Relaxed structures from a DFT study of the reaction O-AlEt2* + NH3 → O-AlEt(NH2)* + C2H6 (co-reactant's ligand exchange; following O-H* + AlEt3 → O-AlEt2* + C2H6; the grafted Al is bonded to one O and one OH of the surface) on α-cristobalite SiO2(101) with 4.9 single silanols per nm²

They can include metastable forms and reference structures, such as a clean host or a free molecule. Learned potentials proposed many of the starting structures, and made any amorphous part.

A slab (AlC4H28NO64Si32), relaxed in r2SCAN+rVV10 with the first 40 atoms held:
130
Lattice="12.8567 0 0 -2.0524 12.6918 0 0 0 25" pbc="T T F"
H 7.08 2.814 6
H 3.353 5.987 6
H -0.375 9.16 6
H 8.755 12.333 6
H 1.73 0.184 6.474
H 10.859 3.357 6.474
H 7.132 6.53 6.474
H 3.405 9.703 6.474
O 5.86 1.102 7.332
O 2.133 4.275 7.332
O 11.262 7.448 7.332
O 7.535 10.621 7.332
Si 6.589 2.542 7.355
Si 2.862 5.715 7.355
Si -0.866 8.888 7.355
Si 8.264 12.061 7.355
Si 2.254 0.295 7.843
O 9.267 0.518 7.774
Si 11.383 3.467 7.843
O 5.539 3.691 7.774
Si 7.656 6.64 7.843
O 1.812 6.864 7.774
Si 3.929 9.813 7.843
O 10.941 10.037 7.774
O 0 2.816 7.898
O 9.129 5.989 7.898
O 5.402 9.162 7.898
O 1.675 12.335 7.898
Si 5.232 0.017 8.345
O 2.383 1.84 8.29
Si 1.505 3.19 8.345
O 11.512 5.013 8.29
Si 10.634 6.363 8.345
O 7.785 8.186 8.29
Si 6.907 9.536 8.345
O 4.058 11.358 8.29
O 7.806 2.577 8.414
O 4.078 5.75 8.414
O 0.351 8.923 8.414
O 9.481 12.096 8.414
Si 9.109 1.722 8.845
Si 10.774 11.237 8.849
O 10.407 2.68 8.863
Si 5.378 4.89 8.852
O 6.678 5.849 8.864
Si 1.65 8.066 8.854
O 2.955 9.017 8.864
O -0.775 12.187 8.865
O 5.254 0.629 9.844
O 1.537 3.841 9.817
O 10.669 7.012 9.82
O 6.912 10.165 9.833
O 8.951 1.14 10.343
O 5.202 4.292 10.343
O 10.513 10.661 10.332
O 1.455 7.498 10.355
O 0.154 2.115 11.221
O 9.206 5.35 11.216
Si 4.609 0.353 11.301
Si 0.892 3.556 11.262
Si 10.007 6.756 11.262
O 5.502 8.516 11.308
Si 6.285 9.932 11.298
O 1.796 11.622 11.256
O -0.161 4.728 11.617
O 8.993 7.958 11.618
O 3.597 1.561 11.669
O 5.282 11.145 11.663
Si 11.083 10.821 11.838
Si 9.469 1.379 11.857
Si 5.697 4.495 11.872
Si 1.936 7.672 11.891
O -0.315 10.153 11.917
O 10.927 0.746 12.118
O 7.175 3.892 12.112
O 3.416 7.061 12.106
O 9.589 2.946 12.215
O 5.803 6.064 12.232
O -1.62 12.378 12.245
O 5.777 0.378 12.432
Si 12.487 1.079 12.36
O 2.065 3.593 12.372
Si 8.716 4.297 12.351
O 11.169 6.745 12.388
Si 4.958 7.429 12.384
O 2.035 9.216 12.352
O 7.47 9.963 12.399
Si 1.176 10.605 12.374
O 8.407 0.633 12.82
Si 3.373 2.728 12.771
O 4.663 3.704 12.832
Si -0.378 5.866 12.75
O 0.911 6.837 12.829
Si 8.777 9.084 12.762
O 10.064 10.058 12.843
Si 5.102 12.307 12.773
O -0.136 1.761 13.823
O 8.936 4.964 13.822
O 1.236 11.295 13.795
O 5.113 8.023 13.893
H 0.774 1.732 14.154
O 2.976 2.114 14.221
H 9.845 4.938 14.152
O -0.737 5.157 14.173
H 6.02 8.143 14.204
O 8.412 8.383 14.186
H -0.364 4.282 14.333
O 4.984 11.663 14.275
H 8.818 7.531 14.379
H -0.631 8.898 14.467
H 3.534 1.447 14.639
H 2.856 8.982 14.818
H 5.752 11.818 14.83
H 3.799 10.282 15.048
N 2.999 9.775 15.438
H 0.457 7.977 15.492
C -0.383 8.68 15.51
Al 1.422 11.014 15.514
H 4.869 0.456 15.726
H -1.234 8.132 15.929
H 3.289 9.393 16.333
C -0.05 9.962 16.291
H -0.946 10.597 16.33
C 2.139 12.62 16.416
H 3.385 0.635 16.654
H 0.154 9.709 17.34
H 3.796 11.7 17.515
C 2.916 12.324 17.708
H 5.334 0.535 18.206
H 2.298 11.787 18.434

A slab (AlC4H28NO64Si32), relaxed in r2SCAN+rVV10 with the first 40 atoms held:
130
Lattice="12.8567 0 0 -2.0524 12.6918 0 0 0 25" pbc="T T F"
H 7.08 2.814 6
H 3.353 5.987 6
H -0.375 9.16 6
H 8.755 12.333 6
H 1.73 0.184 6.474
H 10.859 3.357 6.474
H 7.132 6.53 6.474
H 3.405 9.703 6.474
O 5.86 1.102 7.332
O 2.133 4.275 7.332
O 11.262 7.448 7.332
O 7.535 10.621 7.332
Si 6.589 2.542 7.355
Si 2.862 5.715 7.355
Si -0.866 8.888 7.355
Si 8.264 12.061 7.355
Si 2.254 0.295 7.843
O 9.267 0.518 7.774
Si 11.383 3.467 7.843
O 5.539 3.691 7.774
Si 7.656 6.64 7.843
O 1.812 6.864 7.774
Si 3.929 9.813 7.843
O 10.941 10.037 7.774
O 0 2.816 7.898
O 9.129 5.989 7.898
O 5.402 9.162 7.898
O 1.675 12.335 7.898
Si 5.232 0.017 8.345
O 2.383 1.84 8.29
Si 1.505 3.19 8.345
O 11.512 5.013 8.29
Si 10.634 6.363 8.345
O 7.785 8.186 8.29
Si 6.907 9.536 8.345
O 4.058 11.358 8.29
O 7.806 2.577 8.414
O 4.078 5.75 8.414
O 0.351 8.923 8.414
O 9.481 12.096 8.414
Si 9.109 1.722 8.844
Si 10.776 11.237 8.849
O 10.408 2.68 8.863
Si 5.378 4.89 8.854
O 6.678 5.848 8.864
Si 1.649 8.067 8.854
O 2.956 9.016 8.864
O -0.774 12.188 8.865
O 5.28 0.633 9.836
O 1.536 3.835 9.822
O 10.663 7.011 9.821
O 6.902 10.161 9.836
O 8.948 1.139 10.341
O 5.195 4.298 10.347
O 10.523 10.663 10.335
O 1.444 7.512 10.358
O 0.143 2.12 11.229
O 9.191 5.352 11.215
O 1.803 11.621 11.229
Si 4.615 0.352 11.278
Si 0.893 3.555 11.27
Si 9.995 6.756 11.261
O 5.507 8.507 11.328
Si 6.281 9.93 11.305
O 3.589 1.558 11.605
O -0.151 4.734 11.629
O 8.985 7.961 11.617
O 5.272 11.137 11.677
Si 11.083 10.827 11.845
Si 9.46 1.381 11.856
Si 5.678 4.485 11.883
Si 1.924 7.688 11.895
O -0.31 10.172 11.94
O 10.916 0.747 12.122
O 7.161 3.892 12.118
O 3.399 7.065 12.096
O 9.577 2.948 12.214
O 5.774 6.051 12.264
O -1.628 12.385 12.253
O 5.765 0.382 12.424
Si 12.474 1.084 12.367
O 2.064 3.576 12.385
Si 8.702 4.299 12.351
O 11.158 6.743 12.385
Si 4.938 7.424 12.395
O 2.035 9.231 12.358
O 7.469 9.97 12.402
Si 1.188 10.627 12.369
Si 3.368 2.685 12.748
O 8.396 0.634 12.817
O 4.647 3.674 12.832
Si -0.385 5.876 12.754
O 0.896 6.859 12.834
Si 8.775 9.087 12.763
O 10.062 10.06 12.842
Si 5.088 12.312 12.776
O -0.153 1.76 13.833
O 8.925 4.965 13.822
O 1.278 11.356 13.782
O 5.062 8.022 13.906
H 0.756 1.731 14.164
O 3.011 1.96 14.161
H 9.834 4.938 14.153
O -0.746 5.178 14.182
H 5.96 8.159 14.234
O 8.415 8.388 14.188
H 3.332 1.056 14.284
O 4.961 11.693 14.287
H -0.359 4.314 14.359
H 8.805 7.527 14.372
H 0.046 8.53 14.727
H 5.75 11.814 14.822
H 3.108 8.985 14.908
H 3.718 10.464 15.158
H -1.115 9.623 15.418
Al 1.202 10.691 15.422
N 3.005 9.81 15.496
C -0.103 9.222 15.567
H 3.868 0.309 16.42
H 3.27 9.531 16.436
C 1.323 12.097 16.803
H -0.776 7.606 16.91
C -0.061 8.434 16.885
H 0.926 7.993 17.066
H 0.308 12.424 17.065
H -0.282 9.074 17.743
H 3.111 11.464 17.901
C 2.048 11.653 18.085
H 1.625 10.731 18.497
H 2.005 12.402 18.881

A slab (AlC4H28NO64Si32), relaxed in r2SCAN+rVV10 with the first 40 atoms held:
130
Lattice="12.8567 0 0 -2.0524 12.6918 0 0 0 25" pbc="T T F"
H 7.08 2.814 6
H 3.353 5.987 6
H -0.375 9.16 6
H 8.755 12.333 6
H 1.73 0.184 6.474
H 10.859 3.357 6.474
H 7.132 6.53 6.474
H 3.405 9.703 6.474
O 5.86 1.102 7.332
O 2.133 4.275 7.332
O 11.262 7.448 7.332
O 7.535 10.621 7.332
Si 6.589 2.542 7.355
Si 2.862 5.715 7.355
Si -0.866 8.888 7.355
Si 8.264 12.061 7.355
Si 2.254 0.295 7.843
O 9.267 0.518 7.774
Si 11.383 3.467 7.843
O 5.539 3.691 7.774
Si 7.656 6.64 7.843
O 1.812 6.864 7.774
Si 3.929 9.813 7.843
O 10.941 10.037 7.774
O 0 2.816 7.898
O 9.129 5.989 7.898
O 5.402 9.162 7.898
O 1.675 12.335 7.898
Si 5.232 0.017 8.345
O 2.383 1.84 8.29
Si 1.505 3.19 8.345
O 11.512 5.013 8.29
Si 10.634 6.363 8.345
O 7.785 8.186 8.29
Si 6.907 9.536 8.345
O 4.058 11.358 8.29
O 7.806 2.577 8.414
O 4.078 5.75 8.414
O 0.351 8.923 8.414
O 9.481 12.096 8.414
Si 10.775 11.236 8.846
Si 9.106 1.719 8.85
O 10.409 2.673 8.865
Si 5.38 4.895 8.853
O 6.682 5.849 8.864
Si 1.646 8.065 8.851
O 2.956 9.013 8.865
O -0.777 12.191 8.866
O 5.26 0.638 9.839
O 1.534 3.806 9.835
O 10.675 7.014 9.818
O 6.954 10.153 9.835
O 8.916 1.148 10.35
O 1.416 7.486 10.34
O 10.521 10.65 10.324
O 5.205 4.349 10.366
O 9.312 5.28 11.216
Si 4.637 0.348 11.303
O 0.141 2.121 11.303
Si 0.915 3.541 11.295
Si 10.043 6.725 11.267
O 5.538 8.483 11.278
Si 6.345 9.888 11.3
O 1.829 11.617 11.253
O 8.986 7.882 11.641
O 3.62 1.552 11.681
O -0.118 4.725 11.655
O 5.322 11.085 11.654
Si 11.104 10.786 11.826
Si 9.444 1.325 11.87
Si 5.723 4.528 11.89
Si 1.948 7.663 11.858
O -0.284 10.139 11.886
O 3.422 7.008 11.978
O 10.91 0.673 12.051
O 7.206 3.93 12.086
O 9.576 2.882 12.282
Si 4.928 7.443 12.35
O 2.078 9.206 12.297
O -1.623 12.343 12.259
O 5.822 0.374 12.412
Si 12.455 1.026 12.361
O 2.101 3.564 12.395
Si 8.756 4.27 12.358
O 5.791 6.077 12.354
O 11.216 6.754 12.378
O 7.511 9.886 12.416
Si 1.209 10.582 12.356
O 8.407 0.558 12.842
Si 3.433 2.727 12.776
O 4.714 3.701 12.844
Si -0.341 5.881 12.767
O 0.953 6.843 12.84
Si 8.829 9.017 12.795
O 10.1 10.016 12.827
Si 5.105 12.228 12.774
O -0.156 1.687 13.839
O 8.937 4.975 13.817
O 5.025 8.223 13.784
O 1.238 11.266 13.777
H 9.842 5.006 14.159
O -0.714 5.2 14.201
O 4.898 11.535 14.239
O 3.258 2.119 14.282
H 8.551 7.379 14.274
O 8.67 8.334 14.25
H 4.993 10.574 14.258
H 2.402 1.701 14.437
H -0.281 4.368 14.415
H -0.128 1.072 14.582
H 4.806 7.732 14.58
H 0.496 8.448 14.913
H 4.422 0.835 15.307
H -1.394 11.962 15.353
H 3.431 12.266 15.351
Al 1.071 11.384 15.506
N 2.588 12.651 15.791
H 1.505 0.714 15.904
C 0.475 8.603 15.995
C -0.609 12.315 16.04
H 2.494 9.365 16.179
H -0.553 8.873 16.253
C 1.474 9.693 16.425
H 0.672 7.629 16.456
H 4.87 0.185 16.753
H 1.458 9.792 17.518
C -1.037 12.033 17.489
H -1.144 10.96 17.662
H -1.988 12.501 17.76
H -0.291 12.391 18.203

A slab (AlC4H28NO64Si32), relaxed in r2SCAN+rVV10 with the first 40 atoms held:
130
Lattice="12.8567 0 0 -2.0524 12.6918 0 0 0 25" pbc="T T F"
H 7.08 2.814 6
H 3.353 5.987 6
H -0.375 9.16 6
H 8.755 12.333 6
H 1.73 0.184 6.474
H 10.859 3.357 6.474
H 7.132 6.53 6.474
H 3.405 9.703 6.474
O 5.86 1.102 7.332
O 2.133 4.275 7.332
O 11.262 7.448 7.332
O 7.535 10.621 7.332
Si 6.589 2.542 7.355
Si 2.862 5.715 7.355
Si -0.866 8.888 7.355
Si 8.264 12.061 7.355
Si 2.254 0.294 7.843
O 9.266 0.518 7.774
Si 11.383 3.467 7.843
O 5.539 3.691 7.774
Si 7.656 6.64 7.843
O 1.812 6.864 7.774
Si 3.929 9.813 7.843
O 10.942 10.037 7.774
O 0 2.816 7.898
O 9.129 5.989 7.898
O 5.402 9.162 7.898
O 1.675 12.335 7.898
Si 5.232 0.017 8.345
O 2.383 1.84 8.29
Si 1.505 3.19 8.345
O 11.512 5.013 8.29
Si 10.634 6.363 8.345
O 7.785 8.186 8.29
Si 6.907 9.536 8.345
O 4.058 11.358 8.29
O 7.806 2.577 8.414
O 4.078 5.75 8.414
O 0.351 8.923 8.414
O 9.48 12.096 8.414
Si 10.772 11.236 8.838
Si 9.11 1.719 8.854
O 10.408 2.679 8.863
Si 5.378 4.893 8.855
O 6.681 5.848 8.863
Si 1.65 8.066 8.858
O 2.955 9.018 8.863
O -0.777 12.187 8.869
O 5.247 0.632 9.84
O 1.534 3.836 9.82
O 10.672 7.012 9.82
O 6.931 10.177 9.825
O 10.486 10.631 10.307
O 8.972 1.144 10.359
O 5.199 4.327 10.36
O 1.454 7.511 10.362
O 9.22 5.344 11.222
Si 4.621 0.377 11.309
O 0.135 2.147 11.262
Si 0.888 3.583 11.267
Si 10.011 6.754 11.262
O 5.518 8.517 11.275
Si 6.292 9.939 11.284
O 1.779 11.661 11.298
O -0.15 4.766 11.616
O 8.998 7.959 11.615
O 5.283 11.145 11.638
O 3.614 1.599 11.66
Si 11.077 10.804 11.793
Si 9.447 1.37 11.894
Si 5.692 4.535 11.891
Si 1.941 7.708 11.898
O -0.324 10.14 11.879
O 7.168 3.926 12.124
O 3.42 7.092 12.095
O 10.919 0.759 12.183
O -1.634 12.364 12.187
O 9.564 2.94 12.25
O 5.797 6.097 12.281
O 2.038 9.255 12.337
O 5.797 0.404 12.42
Si 12.487 1.071 12.363
O 2.058 3.612 12.381
Si 8.713 4.306 12.365
O 11.169 6.763 12.391
Si 4.955 7.473 12.387
O 7.479 9.961 12.387
Si 1.153 10.618 12.383
O 8.387 0.612 12.84
Si 3.38 2.756 12.764
O 4.657 3.74 12.849
Si -0.369 5.902 12.753
O 0.914 6.876 12.839
Si 8.779 9.082 12.758
O 10.073 10.068 12.844
Si 5.09 12.272 12.794
O 8.938 4.997 13.825
O 1.106 11.293 13.815
O -0.037 1.632 13.868
O 5.096 8.142 13.863
H 0.901 1.836 14.033
O 2.953 2.126 14.205
H 9.841 4.946 14.169
O -0.739 5.19 14.172
H 5.988 8.216 14.224
O 8.467 8.392 14.197
H 8.8 7.5 14.342
H 4.579 10.732 14.326
O 4.99 11.599 14.26
H -0.27 4.387 14.415
H -0.739 8.562 14.445
H 3.499 1.459 14.636
H 10.962 10.881 14.753
H -1.618 12.484 14.922
N -1.402 11.57 15.323
C -0.666 8.472 15.536
Al 0.579 11.143 15.48
H -0.605 7.403 15.757
H 1.454 8.785 15.79
H 11.234 8.818 15.944
C 0.52 9.273 16.101
H 4.35 0.207 16.163
H -1.842 11.543 16.238
H 2.754 0.8 16.57
C 1.333 12.592 16.595
H 0.517 9.2 17.195
H 2.239 11.344 18.144
C 1.566 12.201 18.064
H 0.633 11.909 18.555
H 4.052 0.32 18.656

A slab (AlC4H25O64Si32), relaxed in r2SCAN+rVV10 with the first 40 atoms held:
126
Lattice="12.8567 0 0 -2.0524 12.6918 0 0 0 25" pbc="T T F"
H 7.08 2.814 6
H 3.353 5.987 6
H -0.375 9.16 6
H 8.755 12.333 6
H 1.73 0.184 6.474
H 10.859 3.357 6.474
H 7.132 6.53 6.474
H 3.405 9.703 6.474
O 5.86 1.102 7.332
O 2.133 4.275 7.332
O 11.262 7.448 7.332
O 7.535 10.621 7.332
Si 6.589 2.542 7.355
Si 2.862 5.715 7.355
Si -0.866 8.888 7.355
Si 8.264 12.061 7.355
Si 2.254 0.294 7.843
O 9.266 0.518 7.774
Si 11.383 3.467 7.843
O 5.539 3.691 7.774
Si 7.656 6.64 7.843
O 1.812 6.864 7.774
Si 3.929 9.813 7.843
O 10.942 10.037 7.774
O 0 2.816 7.898
O 9.129 5.989 7.898
O 5.402 9.162 7.898
O 1.675 12.335 7.898
Si 5.232 0.017 8.345
O 2.383 1.84 8.29
Si 1.505 3.19 8.345
O 11.512 5.013 8.29
Si 10.634 6.363 8.345
O 7.785 8.186 8.29
Si 6.907 9.536 8.345
O 4.058 11.358 8.29
O 7.806 2.577 8.414
O 4.078 5.75 8.414
O 0.351 8.923 8.414
O 9.48 12.096 8.414
Si 9.1 1.72 8.845
Si 5.378 4.892 8.848
O 10.409 2.669 8.866
O 6.681 5.845 8.867
Si 1.65 8.069 8.858
O 2.959 9.013 8.863
Si 10.778 11.239 8.858
O -0.775 12.193 8.863
O 5.288 0.659 9.819
O 1.557 3.797 9.847
O 10.67 6.983 9.834
O 6.924 10.157 9.832
O 8.838 1.158 10.332
O 5.176 4.302 10.341
O 1.45 7.533 10.373
O 10.572 10.688 10.362
O 1.849 11.564 11.147
Si 4.641 0.302 11.248
O 0.084 2.098 11.207
O 9.231 5.277 11.22
Si 0.9 3.489 11.284
Si 10.017 6.695 11.275
O 5.554 8.458 11.298
Si 6.302 9.896 11.297
O 3.557 1.464 11.594
O 5.272 11.087 11.649
O -0.099 4.698 11.667
O 9.005 7.889 11.651
Si 9.392 1.307 11.84
O 10.851 0.637 11.925
Si 5.686 4.474 11.864
Si 1.956 7.717 11.904
Si 11.086 10.852 11.894
O -0.287 10.254 12.048
O 7.16 3.854 12.069
O 3.422 7.071 12.083
Si 12.35 1.074 12.328
O 9.561 2.866 12.269
Si 8.701 4.232 12.345
O 5.772 6.021 12.297
O -1.694 12.406 12.345
O 5.788 0.368 12.383
O 2.045 3.411 12.44
O 11.182 6.654 12.399
Si 4.964 7.422 12.401
O 2.048 9.25 12.383
O 7.494 9.924 12.386
Si 1.247 10.665 12.379
Si 3.414 2.608 12.706
O 8.378 0.551 12.834
O 4.655 3.631 12.802
Si -0.316 5.864 12.765
O 0.929 6.879 12.848
Si 8.79 9.042 12.774
O 10.078 10.014 12.844
Si 5.07 12.228 12.788
O 1.467 11.493 13.715
O 12.443 1.764 13.79
O 8.865 4.927 13.814
H 12.244 2.699 13.901
O 5.081 8.047 13.89
O 3.363 1.821 14.186
O -0.554 5.112 14.201
H 5.956 8.286 14.218
O 8.449 8.343 14.202
H 9.713 4.801 14.252
H 8.703 7.421 14.308
O 4.942 11.592 14.265
H 4.154 11.072 14.445
H 4.027 2.18 14.802
H -0.04 5.409 14.955
Al 1.119 12.63 15.001
H 0.588 0.011 15.062
H 6.053 1.453 15.104
H -0.828 10.253 15.133
C -0.674 12.354 15.729
C -0.892 10.862 16.04
C 5.587 1.429 16.094
H 5.056 2.384 16.243
C 4.664 0.216 16.278
H 3.235 12.007 16.303
H 10.983 10.667 16.482
H 1.256 0.247 16.649
H -0.144 10.471 16.737
H 6.406 1.458 16.819
H 4.219 0.265 17.281

A slab (AlC2H22NO64Si32), relaxed in r2SCAN+rVV10 with the first 40 atoms held:
122
Lattice="12.8567 0 0 -2.0524 12.6918 0 0 0 25" pbc="T T F"
H 7.08 2.814 6
H 3.353 5.987 6
H -0.375 9.16 6
H 8.755 12.333 6
H 1.73 0.184 6.474
H 10.859 3.357 6.474
H 7.132 6.53 6.474
H 3.405 9.703 6.474
O 5.86 1.102 7.332
O 2.133 4.275 7.332
O 11.262 7.448 7.332
O 7.535 10.621 7.332
Si 6.589 2.542 7.355
Si 2.862 5.715 7.355
Si -0.866 8.888 7.355
Si 8.264 12.061 7.355
Si 2.254 0.295 7.843
O 9.267 0.518 7.774
Si 11.383 3.467 7.843
O 5.539 3.691 7.774
Si 7.656 6.64 7.843
O 1.812 6.864 7.774
Si 3.929 9.813 7.843
O 10.941 10.037 7.774
O 0 2.816 7.898
O 9.129 5.989 7.898
O 5.402 9.162 7.898
O 1.675 12.335 7.898
Si 5.232 0.017 8.345
O 2.383 1.84 8.29
Si 1.505 3.19 8.345
O 11.512 5.013 8.29
Si 10.634 6.363 8.345
O 7.785 8.186 8.29
Si 6.907 9.536 8.345
O 4.058 11.358 8.29
O 7.806 2.577 8.414
O 4.078 5.75 8.414
O 0.351 8.923 8.414
O 9.481 12.096 8.414
Si 9.106 1.719 8.855
O 10.406 2.676 8.866
Si 5.378 4.894 8.857
O 6.681 5.848 8.862
Si 1.65 8.063 8.851
O 2.953 9.02 8.862
Si 10.782 11.237 8.855
O -0.777 12.197 8.862
O 5.225 0.676 9.819
O 1.51 3.837 9.819
O 10.642 7.001 9.826
O 6.944 10.189 9.817
O 1.46 7.466 10.338
O 10.603 10.651 10.35
O 8.925 1.147 10.363
O 5.193 4.351 10.369
O 5.459 8.517 11.196
Si 6.253 9.925 11.239
O 1.67 11.75 11.227
Si 4.51 0.467 11.251
O 0.023 2.212 11.254
Si 0.825 3.622 11.259
O 9.176 5.356 11.259
Si 9.964 6.774 11.266
O 3.55 1.704 11.607
O -0.186 4.847 11.567
O 8.945 7.988 11.587
O 5.213 11.129 11.552
Si 9.381 1.364 11.905
Si 5.631 4.567 11.916
Si 1.911 7.733 11.872
Si 11.065 10.885 11.889
O 10.848 0.781 12.205
O 7.102 3.962 12.189
O 3.384 7.131 12.155
O 2.038 9.305 12.174
O -0.33 10.283 12.183
O -1.696 12.459 12.223
O 9.45 2.926 12.29
O 5.756 6.136 12.303
O 5.717 0.464 12.356
Si 12.411 1.152 12.397
O 1.975 3.661 12.388
Si 8.654 4.326 12.404
O 11.115 6.808 12.402
Si 4.928 7.516 12.365
O 7.387 9.967 12.389
Si 1.225 10.692 12.397
Si 4.975 12.282 12.641
Si -0.406 5.952 12.734
Si 8.723 9.11 12.737
O 8.311 0.54 12.83
Si 3.289 2.799 12.795
O 0.854 6.961 12.827
O 9.985 10.113 12.825
O 4.574 3.795 12.857
O 5.17 8.292 13.79
O 1.598 11.324 13.801
O -0.162 1.805 13.86
O 8.91 5.004 13.864
O -0.747 5.215 14.146
H 4.89 10.566 14.144
O 4.549 11.475 14.062
H 0.762 1.779 14.158
O 2.932 2.11 14.195
H 9.825 4.973 14.18
H 6.062 8.204 14.156
O 8.364 8.39 14.153
H -0.307 4.379 14.335
H 8.756 7.528 14.329
H 3.646 1.559 14.695
Al 2.805 11.659 15.001
H 5.641 1.322 15.074
H 2.823 8.508 15.117
N 4.867 0.764 15.419
H 1.249 9.054 15.674
C 2.295 8.941 15.972
H 4.803 0.976 16.409
C 2.907 10.289 16.39
H 3.946 10.14 16.714
H 2.328 8.2 16.775
H 2.395 10.655 17.291

A slab (AlC2H22NO64Si32), relaxed in r2SCAN+rVV10 with the first 40 atoms held:
122
Lattice="12.8567 0 0 -2.0524 12.6918 0 0 0 25" pbc="T T F"
H 7.08 2.814 6
H 3.353 5.987 6
H -0.375 9.16 6
H 8.755 12.333 6
H 1.73 0.184 6.474
H 10.859 3.357 6.474
H 7.132 6.53 6.474
H 3.405 9.703 6.474
O 5.86 1.102 7.332
O 2.133 4.275 7.332
O 11.262 7.448 7.332
O 7.535 10.621 7.332
Si 6.589 2.542 7.355
Si 2.862 5.715 7.355
Si -0.866 8.888 7.355
Si 8.264 12.061 7.355
Si 2.254 0.295 7.843
O 9.267 0.518 7.774
Si 11.383 3.467 7.843
O 5.539 3.691 7.774
Si 7.656 6.64 7.843
O 1.812 6.864 7.774
Si 3.929 9.813 7.843
O 10.941 10.037 7.774
O 0 2.816 7.898
O 9.129 5.989 7.898
O 5.402 9.162 7.898
O 1.675 12.335 7.898
Si 5.232 0.017 8.345
O 2.383 1.84 8.29
Si 1.505 3.19 8.345
O 11.512 5.013 8.29
Si 10.634 6.363 8.345
O 7.785 8.186 8.29
Si 6.907 9.536 8.345
O 4.058 11.358 8.29
O 7.806 2.577 8.414
O 4.078 5.75 8.414
O 0.351 8.923 8.414
O 9.481 12.096 8.414
Si 9.107 1.72 8.854
O 10.406 2.676 8.866
Si 5.378 4.894 8.858
O 6.681 5.848 8.862
Si 1.649 8.063 8.85
O 2.953 9.02 8.863
Si 10.782 11.236 8.855
O -0.777 12.197 8.861
O 5.224 0.673 9.821
O 1.51 3.841 9.816
O 10.641 7.002 9.826
O 6.944 10.187 9.818
O 1.454 7.466 10.336
O 8.928 1.146 10.362
O 5.194 4.352 10.37
O 10.609 10.65 10.35
O 5.459 8.519 11.202
Si 6.255 9.925 11.241
O 1.675 11.751 11.243
Si 4.512 0.469 11.255
O 0.026 2.216 11.252
Si 0.825 3.628 11.256
O 9.172 5.362 11.261
Si 9.962 6.779 11.266
O 3.551 1.706 11.608
O -0.189 4.85 11.564
O 8.947 7.995 11.588
O 5.216 11.132 11.553
Si 9.387 1.368 11.902
Si 5.632 4.568 11.918
Si 1.91 7.729 11.868
Si 11.07 10.887 11.89
O 3.383 7.123 12.141
O 10.853 0.785 12.204
O 7.102 3.962 12.19
O 2.04 9.3 12.176
O -0.326 10.286 12.193
O -1.69 12.463 12.217
O 9.454 2.93 12.282
O 5.756 6.136 12.306
O 5.722 0.467 12.357
Si 12.416 1.155 12.396
O 1.977 3.672 12.381
Si 8.654 4.327 12.404
O 11.114 6.811 12.402
Si 4.923 7.514 12.366
O 7.388 9.969 12.392
Si 1.231 10.688 12.409
Si 4.982 12.287 12.64
Si -0.408 5.953 12.732
Si 8.726 9.116 12.739
O 8.317 0.546 12.829
Si 3.285 2.803 12.793
O 0.855 6.959 12.826
O 9.987 10.12 12.825
O 4.575 3.794 12.859
O 5.148 8.287 13.795
O 1.61 11.304 13.82
O -0.154 1.805 13.858
O 8.912 4.999 13.866
O -0.75 5.216 14.144
H 4.894 10.57 14.142
O 4.563 11.483 14.065
H 0.772 1.783 14.153
O 2.919 2.115 14.191
H 9.827 4.967 14.18
H 6.033 8.193 14.174
O 8.372 8.398 14.157
H -0.303 4.386 14.339
H 8.775 7.543 14.341
H 3.64 1.564 14.693
H 5.621 1.353 14.999
Al 2.826 11.679 14.999
N 4.865 0.795 15.383
H 3.275 9.408 16.022
H 4.841 1.02 16.371
C 2.971 10.377 16.442
H 0.848 9.865 16.555
H 3.772 10.654 17.138
C 1.654 10.192 17.216
H 1.323 11.124 17.682
H 1.738 9.45 18.014
